Relaxed structures: Fm-3m NaF(100) on Pmc21 ScAlN2(010) [wurtzite (10-10)]

3 cells of NaF(100) on 2 of ScAlN2(010), with [011] along [100]; the film is strained by +3.3% and +2.3% in the plane and −0.8% along its normal. The learned potential PET-MAD placed the film on the substrate, for up to three pairs of terminations. DFT then relaxed up to 6 Å on each side of the interface, with the rest of the substrate held and the rest of the film rigid, and the same atoms of each slab alone.

The interface (16 Al, 24 F, 32 N, 24 Na and 16 Sc atoms), relaxed in r2SCAN+rVV10:
112
Lattice="3.3217 0 0 0 9.8678 0 0 0 53.76" pbc="T T F"
N 3.315 2.862 6.977
Sc 3.316 4.903 6.952
N 3.315 7.796 6.977
Sc 3.316 9.837 6.952
Al 1.654 2.433 7.814
Al 1.654 7.367 7.814
N 1.654 0.511 7.958
N 1.654 5.445 7.958
N 1.655 2.97 9.628
N 1.655 7.904 9.628
Al 1.656 4.844 9.748
Al 1.656 9.778 9.748
N 3.317 0.309 10.653
Sc 3.318 2.473 10.7
N 3.317 5.243 10.653
Sc 3.318 7.407 10.7
Sc 0 0.003 12.769
N 0 2.775 12.817
Sc 0 4.937 12.769
N 0 7.709 12.817
Al 1.661 2.375 13.744
Al 1.661 7.309 13.744
N 1.661 0.497 13.863
N 1.661 5.431 13.863
N 1.661 2.964 15.516
N 1.661 7.898 15.516
Al 1.661 4.842 15.634
Al 1.661 9.776 15.634
N 0 0.308 16.562
Sc 0 2.47 16.61
N 0 5.242 16.562
Sc 0 7.404 16.61
Sc 0 0.003 18.685
N 0 2.775 18.733
Sc 0 4.937 18.685
N 0 7.709 18.733
Al 1.661 2.375 19.66
Al 1.661 7.309 19.66
N 1.661 0.497 19.779
N 1.661 5.431 19.779
N 1.661 2.964 21.431
N 1.661 7.898 21.431
Al 1.661 4.842 21.55
Al 1.661 9.776 21.55
N 0 0.308 22.477
Sc 0 2.47 22.525
N 0 5.242 22.477
Sc 0 7.404 22.525
Sc 0.005 0.004 24.584
Sc 0.005 4.935 24.601
N 0.005 7.707 24.641
N 0.005 2.786 24.651
N 1.666 0.518 25.647
Al 1.665 2.397 25.574
Al 1.666 7.282 25.553
N 1.666 5.408 25.684
N 1.666 7.903 27.322
N 1.666 2.959 27.392
Al 1.666 9.792 27.406
Al 1.666 4.897 27.514
N 0.006 0.309 28.327
Sc 0.005 2.38 28.409
N 0.006 5.365 28.355
Sc 0.005 7.438 28.385
Na 1.695 0.088 30.351
F 3.32 8.003 30.507
F 3.315 2.273 30.555
Na 1.658 3.774 30.943
Na 1.659 6.476 30.97
F 3.32 5.122 31.342
F 1.667 0.176 32.814
Na 0.003 1.855 32.994
Na 0.004 8.391 33.027
F 1.663 3.419 33.239
F 1.664 6.829 33.241
Na 0.004 5.113 33.398
Na 1.666 0.194 35.369
F 0.005 1.792 35.39
F 0.005 8.458 35.394
Na 1.665 3.431 35.468
F 0.005 5.126 35.538
Na 1.666 6.815 35.471
F 1.666 0.193 37.718
Na 0.005 1.838 37.718
F 1.666 3.482 37.718
Na 0.005 5.127 37.718
F 1.666 6.772 37.718
Na 0.005 8.416 37.718
Na 1.666 0.193 39.973
F 0.005 1.838 39.973
Na 1.666 3.482 39.973
F 0.005 5.127 39.973
Na 1.666 6.772 39.973
F 0.005 8.416 39.973
F 1.666 0.193 42.228
Na 0.005 1.838 42.228
F 1.666 3.482 42.228
Na 0.005 5.127 42.228
F 1.666 6.772 42.228
Na 0.005 8.416 42.228
Na 1.672 0.196 44.501
F 0.012 1.841 44.497
Na 1.672 3.485 44.501
F 0.012 5.13 44.497
Na 1.672 6.775 44.501
F 0.012 8.419 44.497
F 1.668 0.191 46.787
Na 0.006 1.835 46.755
F 1.668 3.48 46.787
Na 0.006 5.124 46.755
F 1.668 6.77 46.787
Na 0.006 8.414 46.755

The strained slab of Fm-3m NaF(100) alone (24 F and 24 Na atoms), relaxed in r2SCAN+rVV10:
48
Lattice="3.3217 0 0 0 9.8678 0 0 0 30.24" pbc="T T F"
Na 1.667 0.202 7.205
F 0.006 1.849 7.17
Na 1.662 3.494 7.201
F 0.016 5.135 7.171
Na 1.674 6.782 7.203
F 0.01 8.426 7.171
F 1.668 0.203 9.464
Na 0.007 1.847 9.458
F 1.67 3.491 9.465
Na 0.011 5.136 9.462
F 1.67 6.783 9.462
Na 0.008 8.424 9.458
Na 1.667 0.203 11.731
F 0.011 1.85 11.732
Na 1.669 3.492 11.731
F 0.009 5.139 11.73
Na 1.669 6.782 11.732
F 0.011 8.427 11.731
F 1.671 0.207 14.001
Na 0.011 1.852 14.001
F 1.671 3.496 14.001
Na 0.011 5.141 14.001
F 1.671 6.786 14.001
Na 0.011 8.43 14.001
Na 1.671 0.207 16.256
F 0.011 1.852 16.256
Na 1.671 3.496 16.256
F 0.011 5.141 16.256
Na 1.671 6.786 16.256
F 0.011 8.43 16.256
F 1.671 0.207 18.511
Na 0.011 1.852 18.511
F 1.671 3.496 18.511
Na 0.011 5.141 18.511
F 1.671 6.786 18.511
Na 0.011 8.43 18.511
Na 1.678 0.21 20.784
F 0.017 1.855 20.78
Na 1.678 3.499 20.784
F 0.017 5.144 20.78
Na 1.678 6.789 20.784
F 0.017 8.433 20.78
Na 0.011 1.849 23.039
Na 0.011 5.138 23.039
Na 0.011 8.428 23.039
F 1.674 0.205 23.07
F 1.674 3.495 23.07
F 1.674 6.784 23.07
